Relaxed structures: Pm-3n Nb3Te(110) on Fd-3m Ca2Ta2O7(110)

2 cells of Nb3Te(110) on 1 of Ca2Ta2O7(110), with [1-10] along [1-10]; the film is strained by −0.9% and −0.9% in the plane and +0.8% along its normal. The learned potential PET-MAD placed the film on the substrate, for up to three pairs of terminations. DFT then relaxed up to 6 Å on each side of the interface, with the rest of the substrate held and the rest of the film rigid, and the same atoms of each slab alone.

The interface (20 Ca, 48 Nb, 70 O, 20 Ta and 16 Te atoms), relaxed in r2SCAN+rVV10:
174
Lattice="7.3624 0 0 0 10.412 0 0 0 48" pbc="T T F"
O 1.496 2.85 7.258
O 5.858 2.854 7.261
Ta 7.36 3.796 7.757
Ca 3.674 3.957 7.767
O 1.374 5.404 8.016
O 5.997 5.409 8.015
O 3.683 6.171 9.175
Ca 1.878 1.303 9.38
Ca 5.479 1.301 9.382
O 3.678 2.781 9.525
O 0.001 7.269 9.484
O 3.68 10.106 9.514
O 7.361 3.283 9.557
Ta 1.757 6.418 9.57
Ta 5.605 6.418 9.571
O 7.361 0.306 9.71
O 2.258 7.916 10.725
O 5.108 7.92 10.727
O 1.47 5.216 10.954
O 5.891 5.217 10.955
Ta 3.681 9.238 11.132
Ca 0 9.182 11.264
Ta 0 3.818 11.431
Ca 3.681 3.782 11.487
O 2.255 0.044 11.793
O 5.104 0.046 11.794
O 1.455 2.666 11.776
O 5.905 2.667 11.776
O 0 0.595 13.189
Ta 1.841 1.302 13.189
Ta 5.522 1.302 13.189
O 3.681 2.008 13.189
O 0 4.611 13.189
O 3.681 5.206 13.189
Ca 1.841 6.508 13.189
Ca 5.522 6.508 13.189
O 0 7.809 13.189
O 3.681 8.404 13.189
O 2.261 0 14.608
O 5.101 0 14.608
O 1.42 2.603 14.608
O 5.943 2.603 14.608
Ta 0 3.905 15.029
Ca 3.681 3.905 15.029
Ca 0 9.111 15.029
Ta 3.681 9.111 15.029
O 1.42 5.206 15.45
O 5.943 5.206 15.45
O 2.261 7.809 15.45
O 5.101 7.809 15.45
O 0 0 16.87
Ca 1.841 1.302 16.87
Ca 5.522 1.302 16.87
O 3.681 2.603 16.87
O 0 3.198 16.87
O 3.681 5.801 16.87
Ta 1.841 6.508 16.87
Ta 5.522 6.508 16.87
O 0 7.214 16.87
O 3.681 9.817 16.87
O 1.42 5.206 18.29
O 5.943 5.206 18.29
O 2.261 7.809 18.29
O 5.101 7.809 18.29
Ta 0 3.905 18.71
Ca 3.681 3.905 18.71
Ca 0 9.111 18.71
Ta 3.681 9.111 18.71
O 2.261 0 19.131
O 5.101 0 19.131
O 1.42 2.603 19.131
O 5.943 2.603 19.131
O 3.66 5.297 20.417
O 3.67 2.003 20.507
O 7.352 4.701 20.503
Ca 1.823 6.541 20.547
Ca 5.536 6.495 20.513
O 7.359 0.542 20.557
Ta 1.796 1.313 20.56
Ta 5.523 1.301 20.556
O 7.349 7.848 20.617
O 3.755 8.478 20.658
O 6 2.64 21.839
O 1.401 2.665 21.895
O 2.256 0.022 22.017
O 5.084 0.081 22.05
Ca 3.588 3.824 22.004
Ta 7.215 4.1 22.399
Ca 0.067 9.081 22.432
Ta 3.688 9.154 22.533
O 5.739 5.185 22.753
O 1.399 5.3 22.753
O 2.432 7.735 22.89
O 5.247 8.238 23.347
O 3.848 2.592 23.821
Ca 1.924 1.591 23.909
Ca 5.359 1.084 24.186
O 7.215 3.304 24.161
O 0.099 0.14 24.266
Ta 2.024 6.398 24.289
O 3.392 9.969 24.415
O 0.287 7.38 24.471
Ca 4.949 4.126 24.78
O 3.909 6.26 24.806
Ta 5.712 7.25 24.989
O 1.953 4.548 25.159
O 6.508 5.553 25.816
Ta 0.377 3.687 26.14
O 1.304 1.93 26.203
Nb 0.381 10.366 26.151
O 6.051 2.496 26.269
Nb 3.073 9.548 26.369
Nb 0.742 7.405 26.684
Nb 2.873 5.051 26.923
Nb 5.493 8.555 27.537
Nb 5.426 0.788 27.7
Nb 5.569 5.852 27.742
Nb 2.418 1.944 28.01
Nb 5.294 3.364 27.983
Nb 2.686 7.309 28.588
Nb 0.921 4.72 28.688
Nb 0.978 9.797 28.7
Te 3.661 9.891 29.451
Te 7.307 2.039 29.584
Te 7.292 7.299 29.551
Te 3.581 4.71 29.667
Nb 4.434 2.069 30.463
Nb 6.358 4.686 30.528
Nb 4.537 7.308 30.481
Nb 6.329 9.872 30.48
Nb 1.775 0.771 31.419
Nb 1.756 3.367 31.448
Nb 1.729 6.004 31.461
Nb 1.757 8.597 31.451
Nb 6.349 2.079 32.365
Nb 4.502 4.681 32.366
Nb 6.349 7.285 32.365
Nb 4.502 9.887 32.366
Te 3.586 2.078 33.308
Te 7.265 4.682 33.307
Te 3.586 7.284 33.308
Te 7.265 9.888 33.307
Nb 0.822 2.078 34.249
Nb 2.667 4.683 34.247
Nb 0.822 7.284 34.249
Nb 2.667 9.889 34.247
Nb 5.426 0.778 35.179
Nb 5.426 3.381 35.179
Nb 5.426 5.984 35.179
Nb 5.426 8.587 35.179
Nb 2.667 2.081 36.113
Nb 0.822 4.682 36.115
Nb 2.667 7.287 36.113
Nb 0.822 9.888 36.115
Te 7.265 2.081 37.028
Te 3.587 4.685 37.027
Te 7.265 7.287 37.028
Te 3.587 9.891 37.027
Nb 4.543 2.083 38.005
Nb 6.311 4.684 38.003
Nb 4.543 7.289 38.005
Nb 6.311 9.89 38.003
Nb 1.745 0.78 38.839
Nb 1.746 3.383 38.84
Nb 1.745 5.987 38.839
Nb 1.746 8.589 38.84
Nb 6.434 2.082 39.787
Nb 4.422 4.681 39.787
Nb 6.434 7.288 39.787
Nb 4.422 9.887 39.787
Te 3.565 2.075 40.779
Te 7.287 4.68 40.78
Te 3.565 7.281 40.779
Te 7.287 9.886 40.78

The strained slab of Pm-3n Nb3Te(110) alone (48 Nb and 16 Te atoms), relaxed in r2SCAN+rVV10:
64
Lattice="7.3624 0 0 0 10.412 0 0 0 26.88" pbc="T T F"
Nb 0.547 1.699 6.517
Nb 2.816 4.303 6.518
Nb 0.547 6.905 6.517
Nb 2.816 9.509 6.517
Nb 5.362 0.402 7.407
Nb 5.363 3.005 7.408
Nb 5.362 5.608 7.408
Nb 5.363 8.211 7.408
Nb 2.548 1.702 8.044
Nb 0.816 4.306 8.044
Nb 2.548 6.908 8.044
Nb 0.815 9.511 8.044
Te 7.216 1.703 9.215
Te 3.509 4.305 9.216
Te 7.216 6.908 9.215
Te 3.509 9.511 9.215
Nb 4.417 1.702 10.058
Nb 6.307 4.305 10.058
Nb 4.417 6.908 10.058
Nb 6.308 9.511 10.058
Nb 1.681 0.401 11.036
Nb 1.681 3.004 11.037
Nb 1.682 5.607 11.036
Nb 1.681 8.21 11.037
Nb 6.286 1.703 11.962
Nb 4.439 4.305 11.962
Nb 6.286 6.909 11.962
Nb 4.439 9.511 11.962
Te 3.523 1.702 12.904
Te 7.202 4.306 12.903
Te 3.523 6.908 12.904
Te 7.202 9.512 12.903
Nb 0.758 1.702 13.845
Nb 2.603 4.306 13.843
Nb 0.758 6.908 13.845
Nb 2.603 9.513 13.843
Nb 5.363 0.402 14.775
Nb 5.363 3.005 14.775
Nb 5.363 5.608 14.775
Nb 5.363 8.211 14.775
Nb 2.604 1.704 15.709
Nb 0.758 4.306 15.711
Nb 2.604 6.91 15.709
Nb 0.758 9.512 15.711
Te 7.202 1.705 16.624
Te 3.523 4.309 16.623
Te 7.202 6.911 16.624
Te 3.523 9.515 16.623
Nb 4.48 1.707 17.601
Nb 6.247 4.308 17.599
Nb 4.48 6.913 17.601
Nb 6.247 9.514 17.599
Nb 1.681 0.404 18.435
Nb 1.682 3.007 18.436
Nb 1.681 5.61 18.435
Nb 1.682 8.213 18.436
Nb 6.37 1.705 19.383
Nb 4.358 4.305 19.383
Nb 6.37 6.911 19.383
Nb 4.358 9.511 19.383
Te 3.502 1.699 20.375
Te 7.224 4.304 20.376
Te 3.502 6.905 20.375
Te 7.224 9.51 20.376

The interface (20 Ca, 48 Nb, 70 O, 20 Ta and 16 Te atoms), relaxed in r2SCAN+rVV10:
174
Lattice="7.3624 0 0 0 10.412 0 0 0 48" pbc="T T F"
O 1.496 2.85 6.581
O 5.858 2.854 6.584
Ta 7.36 3.796 7.079
Ca 3.674 3.957 7.089
O 1.374 5.404 7.338
O 5.997 5.409 7.338
O 3.683 6.171 8.498
Ca 1.878 1.303 8.702
Ca 5.479 1.301 8.704
O 3.678 2.781 8.848
O 0.001 7.269 8.806
O 3.68 10.106 8.837
O 7.361 3.283 8.88
Ta 1.757 6.418 8.892
Ta 5.605 6.418 8.893
O 7.361 0.306 9.032
O 2.258 7.916 10.048
O 5.108 7.92 10.049
O 1.47 5.216 10.277
O 5.891 5.217 10.278
Ta 3.681 9.238 10.455
Ca 0 9.182 10.587
Ta 0 3.818 10.753
Ca 3.681 3.782 10.81
O 2.255 0.044 11.115
O 5.104 0.046 11.117
O 1.455 2.666 11.099
O 5.905 2.667 11.098
O 0 0.595 12.511
Ta 1.841 1.302 12.511
Ta 5.522 1.302 12.511
O 3.681 2.008 12.511
O 0 4.611 12.511
O 3.681 5.206 12.511
Ca 1.841 6.508 12.511
Ca 5.522 6.508 12.511
O 0 7.809 12.511
O 3.681 8.404 12.511
O 2.261 0 13.931
O 5.101 0 13.931
O 1.42 2.603 13.931
O 5.943 2.603 13.931
Ta 0 3.905 14.352
Ca 3.681 3.905 14.352
Ca 0 9.111 14.352
Ta 3.681 9.111 14.352
O 1.42 5.206 14.772
O 5.943 5.206 14.772
O 2.261 7.809 14.772
O 5.101 7.809 14.772
O 0 0 16.192
Ca 1.841 1.302 16.192
Ca 5.522 1.302 16.192
O 3.681 2.603 16.192
O 0 3.198 16.192
O 3.681 5.801 16.192
Ta 1.841 6.508 16.192
Ta 5.522 6.508 16.192
O 0 7.214 16.192
O 3.681 9.817 16.192
O 1.42 5.206 17.612
O 5.943 5.206 17.612
O 2.261 7.809 17.612
O 5.101 7.809 17.612
Ta 0 3.905 18.033
Ca 3.681 3.905 18.033
Ca 0 9.111 18.033
Ta 3.681 9.111 18.033
O 2.261 0 18.454
O 5.101 0 18.454
O 1.42 2.603 18.454
O 5.943 2.603 18.454
O 0.01 0.615 19.833
Ta 1.846 1.278 19.828
Ta 5.53 1.277 19.838
O 3.693 2.026 19.848
O 3.656 5.263 19.793
Ca 1.8 6.524 19.753
Ca 5.466 6.6 19.791
O 0.03 4.578 19.87
O 7.347 7.836 19.888
O 3.641 8.463 19.878
O 2.237 0.026 21.264
O 1.479 2.619 21.297
O 5.973 2.572 21.299
O 5.147 10.405 21.265
Ca 3.683 3.834 21.456
Ta 0.029 3.77 21.783
Ca 0.014 9.158 21.767
Ta 3.674 9.262 21.898
O 5.819 5.164 21.978
O 1.401 5.303 22.068
O 4.96 7.807 22.198
O 2.189 7.994 22.438
O 0.083 0.234 23.349
O 3.79 2.673 23.314
Ta 5.512 6.356 23.33
Ca 5.563 1.221 23.42
Ca 1.914 1.336 23.436
Ta 1.675 6.506 23.449
O 7.205 7.235 23.391
O 3.736 10.08 23.527
O 0.095 3.451 23.603
O 3.568 5.918 23.628
Ca 3.946 3.989 24.893
O 5.938 5.22 24.852
O 1.177 6.053 25.288
O 1.783 3.394 25.874
Ta 0.033 4.399 25.98
O 6.703 2.585 26.33
Te 3.893 1.274 26.533
Te 3.887 6.728 26.681
Nb 0.991 1.789 27.329
Nb 0.928 6.709 27.374
Nb 3.111 9.265 27.497
Nb 2.881 4.008 27.58
Nb 5.734 2.863 28.222
Nb 5.745 5.412 28.436
Nb 5.639 0.143 28.499
Nb 5.655 8.015 28.522
Nb 1.043 4.144 29.235
Nb 1.064 9.312 29.176
Nb 2.878 1.55 29.267
Nb 2.832 6.691 29.313
Te 0.155 1.521 30.173
Te 3.848 4.11 30.272
Te 0.167 6.744 30.261
Te 3.763 9.32 30.269
Nb 6.587 4.098 31.146
Nb 4.728 1.494 31.166
Nb 4.73 6.737 31.174
Nb 6.582 9.349 31.16
Nb 1.968 0.224 32.106
Nb 1.972 2.813 32.109
Nb 1.976 5.41 32.116
Nb 1.979 8.019 32.137
Nb 6.592 1.513 33.039
Nb 4.744 4.114 33.039
Nb 6.592 6.719 33.039
Nb 4.744 9.32 33.039
Te 3.828 1.512 33.981
Te 0.145 4.115 33.98
Te 3.828 6.718 33.981
Te 0.145 9.321 33.98
Nb 1.064 1.512 34.922
Nb 2.909 4.116 34.92
Nb 1.064 6.718 34.922
Nb 2.909 9.322 34.92
Nb 5.669 0.211 35.852
Nb 5.668 2.814 35.852
Nb 5.669 5.417 35.852
Nb 5.668 8.02 35.852
Nb 2.922 1.514 36.803
Nb 1.06 4.115 36.788
Nb 2.922 6.721 36.803
Nb 1.06 9.321 36.788
Te 0.137 1.513 37.688
Te 3.829 4.119 37.671
Te 0.137 6.719 37.688
Te 3.829 9.325 37.671
Nb 6.544 4.115 38.697
Nb 6.544 9.321 38.697
Nb 4.78 1.515 38.775
Nb 4.78 6.721 38.775
Nb 1.994 0.21 39.491
Nb 1.996 2.822 39.489
Nb 1.994 5.416 39.491
Nb 1.996 8.028 39.489
Nb 4.682 4.114 40.383
Nb 4.682 9.32 40.383
Nb 6.772 1.508 40.458
Nb 6.772 6.715 40.458
Te 0.16 4.108 41.487
Te 0.16 9.314 41.487

The strained slab of Pm-3n Nb3Te(110) alone (48 Nb and 16 Te atoms), relaxed in r2SCAN+rVV10:
64
Lattice="7.3624 0 0 0 10.412 0 0 0 28.8" pbc="T T F"
Te 3.764 1.499 6.912
Te 3.764 6.705 6.911
Nb 3.1 4.102 7.922
Nb 3.101 9.308 7.922
Nb 0.934 1.497 7.97
Nb 0.934 6.703 7.97
Nb 5.623 0.208 8.88
Nb 5.624 2.793 8.881
Nb 5.623 5.414 8.88
Nb 5.624 7.999 8.881
Nb 1.056 4.103 9.57
Nb 1.056 9.309 9.57
Nb 2.812 1.5 9.693
Nb 2.812 6.706 9.692
Te 0.105 1.5 10.674
Te 3.765 4.103 10.684
Te 0.105 6.706 10.674
Te 3.765 9.309 10.684
Nb 4.692 1.5 11.586
Nb 6.556 4.103 11.551
Nb 4.692 6.706 11.586
Nb 6.556 9.309 11.551
Nb 1.943 0.202 12.529
Nb 1.943 2.798 12.529
Nb 1.943 5.408 12.529
Nb 1.943 8.004 12.529
Nb 6.554 1.501 13.458
Nb 4.707 4.102 13.458
Nb 6.554 6.707 13.458
Nb 4.707 9.308 13.458
Te 3.791 1.5 14.4
Te 0.107 4.103 14.399
Te 3.791 6.706 14.4
Te 0.107 9.309 14.399
Nb 1.026 1.5 15.341
Nb 2.871 4.104 15.339
Nb 1.026 6.705 15.341
Nb 2.871 9.31 15.339
Nb 5.631 0.199 16.271
Nb 5.631 2.802 16.271
Nb 5.631 5.405 16.271
Nb 5.631 8.008 16.271
Nb 2.884 1.503 17.222
Nb 1.023 4.103 17.207
Nb 2.884 6.708 17.222
Nb 1.023 9.309 17.207
Te 0.099 1.501 18.107
Te 3.792 4.107 18.09
Te 0.099 6.707 18.107
Te 3.792 9.313 18.09
Nb 6.507 4.103 19.116
Nb 6.507 9.309 19.116
Nb 4.743 1.503 19.194
Nb 4.743 6.709 19.194
Nb 1.956 0.198 19.91
Nb 1.959 2.811 19.908
Nb 1.956 5.404 19.91
Nb 1.959 8.017 19.908
Nb 4.644 4.102 20.802
Nb 4.644 9.308 20.802
Nb 6.734 1.497 20.877
Nb 6.734 6.702 20.877
Te 0.123 4.096 21.906
Te 0.123 9.302 21.906
